Relaxed structures from a DFT study of RuHF4 adsorbed on Ru(0001)

They can include metastable forms and reference structures, such as a clean host or a free molecule. Learned potentials proposed many of the starting structures, and made any amorphous part.

A slab (F4HRu65), relaxed in rev-vdW-DF2 with the first 32 atoms held:
70
Lattice="10.8425 0 0 -5.4212 9.3898 0 0 0 22.5" pbc="T T F"
Ru 0 1.565 6
Ru 2.711 1.565 6
Ru 5.421 1.565 6
Ru 8.132 1.565 6
Ru -1.355 3.912 6
Ru 1.355 3.912 6
Ru 4.066 3.912 6
Ru 6.777 3.912 6
Ru -2.711 6.26 6
Ru 0 6.26 6
Ru 2.711 6.26 6
Ru 5.421 6.26 6
Ru -4.066 8.607 6
Ru -1.355 8.607 6
Ru 1.355 8.607 6
Ru 4.066 8.607 6
Ru 1.355 0.783 8.138
Ru 4.066 0.783 8.138
Ru 6.777 0.783 8.138
Ru 9.487 0.783 8.138
Ru 0 3.13 8.138
Ru 2.711 3.13 8.138
Ru 5.421 3.13 8.138
Ru 8.132 3.13 8.138
Ru -1.355 5.477 8.138
Ru 1.355 5.477 8.138
Ru 4.066 5.477 8.138
Ru 6.777 5.477 8.138
Ru -2.711 7.825 8.138
Ru 0 7.825 8.138
Ru 2.711 7.825 8.138
Ru 5.421 7.825 8.138
Ru 4.081 3.913 10.249
Ru 0.01 1.565 10.287
Ru 2.709 1.567 10.291
Ru 5.413 1.559 10.286
Ru 8.136 1.557 10.277
Ru -1.354 3.91 10.273
Ru 1.356 3.913 10.273
Ru 6.79 3.906 10.277
Ru -2.699 6.254 10.277
Ru 0.008 6.26 10.275
Ru 2.713 6.253 10.263
Ru 5.423 6.26 10.267
Ru -4.059 8.602 10.255
Ru -1.357 8.616 10.288
Ru 1.356 8.605 10.263
Ru 4.072 8.607 10.264
Ru 6.781 0.78 12.328
Ru 9.454 0.764 12.321
Ru 8.125 3.122 12.327
Ru 5.474 3.158 12.324
Ru -1.353 5.485 12.326
Ru 1.368 5.508 12.325
Ru 4.071 5.479 12.325
Ru 6.776 5.474 12.324
Ru -2.71 7.76 12.325
Ru 0.005 7.821 12.328
Ru 2.705 7.822 12.327
Ru 5.415 7.79 12.318
Ru 1.254 0.679 12.38
Ru 4.101 0.76 12.404
Ru 0.007 3.126 12.368
Ru 2.744 3.266 12.366
H 3.221 3.335 14.168
Ru 2.35 1.882 14.336
F 1.195 0.095 14.392
F 0.51 2.849 14.385
F 4.071 0.84 14.497
F 2.29 2.123 16.208

A slab (F4HRu65), relaxed in rev-vdW-DF2 with the first 32 atoms held:
70
Lattice="10.8425 0 0 -5.4212 9.3898 0 0 0 22.5" pbc="T T F"
Ru 0 1.565 6
Ru 2.711 1.565 6
Ru 5.421 1.565 6
Ru 8.132 1.565 6
Ru -1.355 3.912 6
Ru 1.355 3.912 6
Ru 4.066 3.912 6
Ru 6.777 3.912 6
Ru -2.711 6.26 6
Ru 0 6.26 6
Ru 2.711 6.26 6
Ru 5.421 6.26 6
Ru -4.066 8.607 6
Ru -1.355 8.607 6
Ru 1.355 8.607 6
Ru 4.066 8.607 6
Ru 1.355 0.783 8.138
Ru 4.066 0.783 8.138
Ru 6.777 0.783 8.138
Ru 9.487 0.783 8.138
Ru 0 3.13 8.138
Ru 2.711 3.13 8.138
Ru 5.421 3.13 8.138
Ru 8.132 3.13 8.138
Ru -1.355 5.477 8.138
Ru 1.355 5.477 8.138
Ru 4.066 5.477 8.138
Ru 6.777 5.477 8.138
Ru -2.711 7.825 8.138
Ru 0 7.825 8.138
Ru 2.711 7.825 8.138
Ru 5.421 7.825 8.138
Ru 0.009 1.56 10.252
Ru 2.725 1.561 10.275
Ru 5.428 1.561 10.273
Ru 8.131 1.554 10.288
Ru -1.353 3.909 10.263
Ru 1.357 3.911 10.269
Ru 4.077 3.902 10.275
Ru 6.783 3.913 10.275
Ru -2.712 6.261 10.267
Ru 0.004 6.26 10.263
Ru 2.719 6.255 10.252
Ru 5.425 6.267 10.282
Ru -4.07 8.6 10.282
Ru -1.352 8.601 10.275
Ru 1.364 8.613 10.288
Ru 4.067 8.607 10.282
Ru 1.413 0.81 12.321
Ru 4.064 0.775 12.327
Ru 0.025 3.145 12.308
Ru 2.71 3.13 12.319
Ru 5.427 3.136 12.327
Ru 8.132 3.166 12.322
Ru 1.355 5.449 12.308
Ru 4.071 5.414 12.321
Ru -1.366 5.483 12.325
Ru 6.775 5.493 12.335
Ru -2.725 7.818 12.335
Ru -0.031 7.807 12.322
Ru 6.79 0.775 12.391
Ru 9.521 0.898 12.369
Ru 2.628 7.738 12.369
Ru 5.453 7.807 12.418
H 5.269 7.913 14.306
Ru 3.819 8.75 14.341
F 7.263 0.502 14.37
F 10.115 1.178 14.385
F 2.681 7.084 14.385
F 3.786 8.769 16.227

A slab (F4HRu65), relaxed in rev-vdW-DF2 with the first 32 atoms held:
70
Lattice="10.8425 0 0 -5.4212 9.3898 0 0 0 22.5" pbc="T T F"
Ru 0 1.565 6
Ru 2.711 1.565 6
Ru 5.421 1.565 6
Ru 8.132 1.565 6
Ru -1.355 3.912 6
Ru 1.355 3.912 6
Ru 4.066 3.912 6
Ru 6.777 3.912 6
Ru -2.711 6.26 6
Ru 0 6.26 6
Ru 2.711 6.26 6
Ru 5.421 6.26 6
Ru -4.066 8.607 6
Ru -1.355 8.607 6
Ru 1.355 8.607 6
Ru 4.066 8.607 6
Ru 1.355 0.783 8.138
Ru 4.066 0.783 8.138
Ru 6.777 0.783 8.138
Ru 9.487 0.783 8.138
Ru 0 3.13 8.138
Ru 2.711 3.13 8.138
Ru 5.421 3.13 8.138
Ru 8.132 3.13 8.138
Ru -1.355 5.477 8.138
Ru 1.355 5.477 8.138
Ru 4.066 5.477 8.138
Ru 6.777 5.477 8.138
Ru -2.711 7.825 8.138
Ru 0 7.825 8.138
Ru 2.711 7.825 8.138
Ru 5.421 7.825 8.138
Ru 0 1.565 10.269
Ru 2.722 1.559 10.273
Ru 5.43 1.565 10.274
Ru 8.133 1.562 10.262
Ru -1.352 3.913 10.262
Ru 1.359 3.904 10.251
Ru 4.066 3.921 10.282
Ru 6.777 3.912 10.263
Ru -2.707 6.252 10.274
Ru 0.008 6.258 10.286
Ru 2.707 6.262 10.308
Ru 5.414 6.255 10.282
Ru -4.055 8.601 10.273
Ru -1.35 8.604 10.273
Ru 1.361 8.601 10.286
Ru 4.075 8.608 10.251
Ru 1.356 0.782 12.321
Ru 4.065 0.793 12.325
Ru 6.773 0.826 12.323
Ru 9.512 0.801 12.31
Ru -0.003 3.099 12.31
Ru 2.712 3.071 12.318
Ru 5.429 3.127 12.328
Ru 8.12 3.137 12.327
Ru -1.395 5.459 12.323
Ru 6.783 5.472 12.328
Ru -2.72 7.821 12.325
Ru 5.473 7.854 12.318
Ru 1.26 5.382 12.373
Ru 4.094 5.461 12.391
Ru 0.002 7.824 12.369
Ru 2.745 7.955 12.372
F 1.179 4.829 14.445
Ru 2.221 6.544 14.437
F 0.428 7.58 14.415
F 3.184 8.303 14.444
F 3.962 5.537 14.508
H 1.996 6.675 16.035
